Relaxed structures: Ni3AgAu2In6

Biaxial strain was applied to Ni3AgAu2In6 in the (0001) plane. Positive strain is tensile. The atoms and the rest of the lattice relaxed, so that the only stress is the imposed one.

Ni3AgAu2In6 (R-3), relaxed in r2SCAN+SOC:
{"group": "R-3", "cell": {"a": 7.224, "c": 15.644}, "sites": [["Ag", "3a", 0, 0, 0], ["Au", "6c", 0, 0, 0.3338], ["In", "18f", 0.0006, 0.3347, 0.9031], ["Ni", "3b", 0, 0, 0.5], ["Ni", "6c", 0, 0, 0.1671]]}

Ni3AgAu2In6 (R-3), relaxed in HSE12:
{"group": "R-3", "cell": {"a": 7.223, "c": 15.749}, "sites": [["Ag", "3a", 0, 0, 0], ["Au", "6c", 0, 0, 0.334], ["In", "18f", 0.0011, 0.3323, 0.2355], ["Ni", "3b", 0, 0, 0.5], ["Ni", "6c", 0, 0, 0.167]]}

Ni3AgAu2In6 (R-3), +1.5% biaxial strain in the (0001) plane, relaxed in r2SCAN:
{"group": "R-3", "cell": {"a": 7.342, "c": 15.508}, "sites": [["Ag", "3a", 0, 0, 0], ["Au", "6c", 0, 0, 0.3337], ["In", "18f", 0.0005, 0.3344, 0.9019], ["Ni", "3b", 0, 0, 0.5], ["Ni", "6c", 0, 0, 0.167]]}

Ni3AgAu2In6 (R-3), +1.5% biaxial strain in the (0001) plane, relaxed in PBEsol:
{"group": "R-3", "cell": {"a": 7.295, "c": 15.396}, "sites": [["Ag", "3a", 0, 0, 0], ["Au", "6c", 0, 0, 0.3337], ["In", "18f", 0.0001, 0.3329, 0.2362], ["Ni", "3b", 0, 0, 0.5], ["Ni", "6c", 0, 0, 0.167]]}

Ni3AgAu2In6 (R-3), +1.5% biaxial strain in the (0001) plane, relaxed in r2SCAN+SOC:
{"group": "R-3", "cell": {"a": 7.333, "c": 15.483}, "sites": [["Ag", "3a", 0, 0, 0], ["Au", "6c", 0, 0, 0.3338], ["In", "18f", 0.0006, 0.3349, 0.9026], ["Ni", "3b", 0, 0, 0.5], ["Ni", "6c", 0, 0, 0.1672]]}

Ni3AgAu2In6 (R-3), +1.5% biaxial strain in the (0001) plane, relaxed in HSE06:
{"group": "R-3", "cell": {"a": 7.35, "c": 15.597}, "sites": [["Ag", "3a", 0, 0, 0], ["Au", "6c", 0, 0, 0.3339], ["In", "18f", 0.0009, 0.3355, 0.9018], ["Ni", "3b", 0, 0, 0.5], ["Ni", "6c", 0, 0, 0.167]]}

Ni3AgAu2In6 (R-3), +3% biaxial strain in the (0001) plane, relaxed in r2SCAN:
{"group": "R-3", "cell": {"a": 7.45, "c": 15.37}, "sites": [["Ag", "3a", 0, 0, 0], ["Au", "6c", 0, 0, 0.3337], ["In", "18f", 0.0005, 0.3347, 0.9013], ["Ni", "3b", 0, 0, 0.5], ["Ni", "6c", 0, 0, 0.167]]}

Ni3AgAu2In6 (R-3), +3% biaxial strain in the (0001) plane, relaxed in PBEsol:
{"group": "R-3", "cell": {"a": 7.403, "c": 15.259}, "sites": [["Ag", "3a", 0, 0, 0], ["Au", "6c", 0, 0, 0.3336], ["In", "18f", 0.0003, 0.3329, 0.2357], ["Ni", "3b", 0, 0, 0.5], ["Ni", "6c", 0, 0, 0.167]]}

Ni3AgAu2In6 (R-3), +3% biaxial strain in the (0001) plane, relaxed in r2SCAN+SOC:
{"group": "R-3", "cell": {"a": 7.442, "c": 15.344}, "sites": [["Ag", "3a", 0, 0, 0], ["Au", "6c", 0, 0, 0.3338], ["In", "18f", 0.0006, 0.3352, 0.902], ["Ni", "3b", 0, 0, 0.5], ["Ni", "6c", 0, 0, 0.1672]]}

Ni3AgAu2In6 (R-3), +3% biaxial strain in the (0001) plane, relaxed in HSE06:
{"group": "R-3", "cell": {"a": 7.459, "c": 15.469}, "sites": [["Ag", "3a", 0, 0, 0], ["Au", "6c", 0, 0, 0.3339], ["In", "18f", 0.001, 0.336, 0.9012], ["Ni", "3b", 0, 0, 0.5], ["Ni", "6c", 0, 0, 0.167]]}

Ni3AgAu2In6 (R-3), +4.5% biaxial strain in the (0001) plane, relaxed in r2SCAN:
{"group": "R-3", "cell": {"a": 7.559, "c": 15.234}, "sites": [["Ag", "3a", 0, 0, 0], ["Au", "6c", 0, 0, 0.3337], ["In", "18f", 0.0006, 0.3349, 0.9007], ["Ni", "3b", 0, 0, 0.5], ["Ni", "6c", 0, 0, 0.167]]}

Ni3AgAu2In6 (R-3), +4.5% biaxial strain in the (0001) plane, relaxed in PBEsol:
{"group": "R-3", "cell": {"a": 7.511, "c": 15.127}, "sites": [["Ag", "3a", 0, 0, 0], ["Au", "6c", 0, 0, 0.3336], ["In", "18f", 0.0004, 0.3343, 0.902], ["Ni", "3b", 0, 0, 0.5], ["Ni", "6c", 0, 0, 0.1669]]}

Ni3AgAu2In6 (R-3), +4.5% biaxial strain in the (0001) plane, relaxed in r2SCAN+SOC:
{"group": "R-3", "cell": {"a": 7.55, "c": 15.207}, "sites": [["Ag", "3a", 0, 0, 0], ["Au", "6c", 0, 0, 0.3338], ["In", "18f", 0.0007, 0.3355, 0.9015], ["Ni", "3b", 0, 0, 0.5], ["Ni", "6c", 0, 0, 0.1672]]}

Ni3AgAu2In6 (R-3), +4.5% biaxial strain in the (0001) plane, relaxed in HSE06:
{"group": "R-3", "cell": {"a": 7.567, "c": 15.336}, "sites": [["Ag", "3a", 0, 0, 0], ["Au", "6c", 0, 0, 0.3338], ["In", "18f", 0.0011, 0.3366, 0.9005], ["Ni", "3b", 0, 0, 0.5], ["Ni", "6c", 0, 0, 0.167]]}

Ni3AgAu2In6 (R-3), +4.5% biaxial strain in the (0001) plane, relaxed in HSE12:
{"group": "R-3", "cell": {"a": 7.549, "c": 15.337}, "sites": [["Ag", "3a", 0, 0, 0], ["Au", "6c", 0, 0, 0.3339], ["In", "18f", 0.0013, 0.337, 0.9001], ["Ni", "3b", 0, 0, 0.5], ["Ni", "6c", 0, 0, 0.1669]]}

Ni3AgAu2In6 (R-3), +4.5% biaxial strain in the (0001) plane, other dimensions held, relaxed in r2SCAN:
{"group": "R-3", "cell": {"a": 7.559, "c": 15.668}, "sites": [["Ag", "3a", 0, 0, 0], ["Au", "6c", 0, 0, 0.3339], ["In", "18f", 0.0007, 0.3355, 0.9005], ["Ni", "3b", 0, 0, 0.5], ["Ni", "6c", 0, 0, 0.1675]]}

Ni3AgAu2In6 (R-3), +4.5% biaxial strain in the (0001) plane, other dimensions held, relaxed in PBEsol:
{"group": "R-3", "cell": {"a": 7.511, "c": 15.556}, "sites": [["Ag", "3a", 0, 0, 0], ["Au", "6c", 0, 0, 0.3338], ["In", "18f", 0.0006, 0.3348, 0.9018], ["Ni", "3b", 0, 0, 0.5], ["Ni", "6c", 0, 0, 0.1673]]}

Ni3AgAu2In6 (R-3), +4.5% biaxial strain in the (0001) plane, other dimensions held, relaxed in r2SCAN+SOC:
{"group": "R-3", "cell": {"a": 7.55, "c": 15.642}, "sites": [["Ag", "3a", 0, 0, 0], ["Au", "6c", 0, 0, 0.334], ["In", "18f", 0.0008, 0.3361, 0.9013], ["Ni", "3b", 0, 0, 0.5], ["Ni", "6c", 0, 0, 0.1677]]}

Ni3AgAu2In6 (R-3), +4.5% biaxial strain in the (0001) plane, other dimensions held, relaxed in HSE06:
{"group": "R-3", "cell": {"a": 7.567, "c": 15.746}, "sites": [["Ag", "3a", 0, 0, 0], ["Au", "6c", 0, 0, 0.3341], ["In", "18f", 0.0013, 0.3372, 0.9003], ["Ni", "3b", 0, 0, 0.5], ["Ni", "6c", 0, 0, 0.1674]]}
